Relaxed crystal structures

CaAlH5 (C2/c), relaxed in r2SCAN:
{"group": "C2/c", "cell": {"a": 7.919, "b": 5.261, "c": 7.451, "beta": 114.71}, "sites": [["Ca", "4e", 0, 0.4988, 0.25], ["Al", "4a", 0, 0, 0], ["H", "4e", 0, 1.0311, 0.25], ["H", "8f", 0.0993, 0.2957, 0.0355], ["H", "8f", 0.2046, 0.8568, 0.1163]]}

CaH(BH4) (Pmn21), relaxed in r2SCAN:
{"group": "Pmn2_1", "cell": {"a": 4.14, "b": 5.079, "c": 6.207}, "sites": [["Ca", "2a", 0, 0.1562, 0], ["B", "2a", 0, 0.6433, 0.2036], ["H", "2a", 0, 0.9303, 0.6726], ["H", "4b", 0.2394, 0.5165, 0.2485], ["H", "2a", 0, 0.849, 0.3045], ["H", "2a", 0, 0.6909, 0.0122]]}

CaBeH4 (I41/a), relaxed in r2SCAN:
{"group": "I4_1/a", "origin": 2, "cell": {"a": 4.477, "c": 11.166}, "sites": [["Ca", "4b", 0, 0.25, 0.625], ["Be", "4a", 0, 0.25, 0.125], ["H", "16f", 0.0846, -0.0037, 0.1958]]}

CaBeH4 (I41/amd), relaxed in r2SCAN:
{"group": "I4_1/amd", "origin": 2, "cell": {"a": 6.704, "c": 5.756}, "sites": [["Ca", "4a", 0, 0.75, 0.125], ["Be", "4b", 0, 0.25, 0.375], ["H", "16h", 0, 0.0812, 0.2164]]}

CaH(BH4) (C2/m), relaxed in PBEsol:
{"group": "C2/m", "cell": {"a": 5.448, "b": 5.352, "c": 8.026, "beta": 91.81}, "sites": [["Ca", "4i", 0.237, 0, 0.8381], ["B", "4i", 0.3109, 0, 0.3217], ["H", "4g", 0, 0.253, 0], ["H", "4i", 0.1758, 0, 0.4388], ["H", "4i", 0.1995, 0, 0.1841], ["H", "8j", 0.0539, 0.3154, 0.6693]]}

Ca2H(BH4)3 (C2), relaxed in r2SCAN:
{"group": "C2", "cell": {"a": 9.809, "b": 8.406, "c": 4.18, "beta": 86.97}, "sites": [["Ca", "2a", 0, 0, 0], ["Ca", "2b", 0, 0.3907, 0.5], ["H", "2b", 0, 0.1148, 0.5], ["B", "2b", 0, 0.7148, 0.5], ["H", "4c", 0.0521, 0.7926, 0.704], ["H", "4c", 0.9071, 0.6361, 0.6212], ["B", "4c", 0.3076, 0.868, 0.0206], ["H", "4c", 0.3904, -0.025, 0.0408], ["H", "4c", 0.3528, 0.743, 1.1271], ["H", "4c", 0.2805, -0.1504, 0.7434], ["H", "4c", 0.2074, 0.9025, 0.1891]]}

Ca2H(BH4)3 (Cm), relaxed in r2SCAN:
{"group": "Cm", "cell": {"a": 8.417, "b": 9.362, "c": 4.156, "beta": 90.96}, "sites": [["Ca", "2a", 0, 0, 0], ["Ca", "2a", 0.4057, 0, 0.5563], ["B", "2a", 0.6818, 0, 0.9331], ["B", "4b", 0.0163, 0.2042, 0.5417], ["H", "2a", 0.2713, 0, 0.0594], ["H", "2a", 0.5494, 0, 0.0486], ["H", "2a", 0.6727, 0, 0.6398], ["H", "4b", 0.0305, 0.2857, 0.3195], ["H", "4b", 0.1461, 0.1501, 0.6061], ["H", "4b", 0.2491, 0.3916, 0.0199], ["H", "4b", 0.4187, 0.3874, 0.4755], ["H", "4b", 0.4686, 0.2384, 0.7847]]}

Ca2H(BH4)3 (P1), relaxed in r2SCAN:
{"group": "P1", "cell": {"a": 5.599, "b": 5.649, "c": 7.198, "alpha": 72.11, "beta": 64.3, "gamma": 86.54}, "sites": [["Ca", "1a", 0, 0, 0], ["Ca", "1a", 0.7726, 0.2164, 0.4813], ["H", "1a", 0.9292, 0.3005, 0.1305], ["B", "1a", 0.8191, 0.7357, 0.4285], ["B", "1a", 0.5347, -0.0612, 0.9415], ["B", "1a", 0.2361, 0.2541, 0.5447], ["H", "1a", 1.006, 0.8538, 0.413], ["H", "1a", 0.7121, 0.5814, 0.6056], ["H", "1a", 0.9103, 0.6357, 0.2856], ["H", "1a", 0.6545, 0.8714, 0.3943], ["H", "1a", 0.5394, -0.0727, 0.1109], ["H", "1a", 0.3744, 0.7758, -0.0243], ["H", "1a", 0.7501, 0.9001, 0.8104], ["H", "1a", 0.4761, 0.1491, 0.8684], ["H", "1a", 0.2269, 0.2504, 0.3802], ["H", "1a", 0.3968, 0.4218, 0.4989], ["H", "1a", 0.0242, 0.3001, 0.6742], ["H", "1a", 0.2949, 0.048, 0.6262]]}

Ca2H(BH4)3 (Pm), relaxed in r2SCAN:
{"group": "Pm", "cell": {"a": 6.918, "b": 4.208, "c": 6.051, "beta": 102.73}, "sites": [["Ca", "1a", 0, 0, 0], ["Ca", "1b", 0.4337, 0.5, -0.1334], ["H", "1b", 0.1887, 0.5, 0.0702], ["B", "1a", 0.6157, 0, 0.1574], ["H", "1a", 0.4571, 0, 0.0148], ["H", "2c", 0.7087, 0.2372, 0.1274], ["H", "1a", 0.5804, 0, 0.3412], ["B", "1b", 0.7645, 0.5, 0.6934], ["H", "1b", 0.8938, 0.5, 0.8689], ["H", "2c", 0.6657, 0.2608, 0.6979], ["H", "1b", 0.8347, 0.5, 0.5304], ["B", "1a", 0.1885, 0, 0.6028], ["H", "1a", 0.3651, 0, 0.6056], ["H", "2c", 0.1424, 0.235, 0.6979], ["H", "1a", 0.089, 0, 0.4105]]}

Ca2H(BH4)3 (P1), relaxed in r2SCAN:
{"group": "P1", "cell": {"a": 5.713, "b": 4.418, "c": 8.52, "alpha": 72.64, "beta": 68.44, "gamma": 85.12}, "sites": [["Ca", "1a", 0, 0, 0], ["Ca", "1a", 0.721, 0.2016, 0.5847], ["H", "1a", 1.001, 0.4956, 0.0081], ["B", "1a", 0.8198, 0.7846, 0.3804], ["B", "1a", 0.5258, 0.0521, 0.9512], ["B", "1a", 0.2062, 0.1438, 0.6135], ["H", "1a", 0.886, 0.0625, 0.3143], ["H", "1a", 1.0026, 0.6241, 0.3832], ["H", "1a", 0.6672, 0.7422, 0.5318], ["H", "1a", 0.7081, 0.7017, 0.3027], ["H", "1a", 0.6033, 0.1877, 0.0276], ["H", "1a", 0.3637, 0.8578, 0.0572], ["H", "1a", 0.6905, 0.902, 0.8675], ["H", "1a", 0.4455, 0.2606, 0.8529], ["H", "1a", 0.1189, -0.0029, 0.5462], ["H", "1a", 0.3718, 0.3243, 0.4977], ["H", "1a", 0.0486, 0.3059, 0.693], ["H", "1a", 0.2857, 0.9449, 0.7155]]}
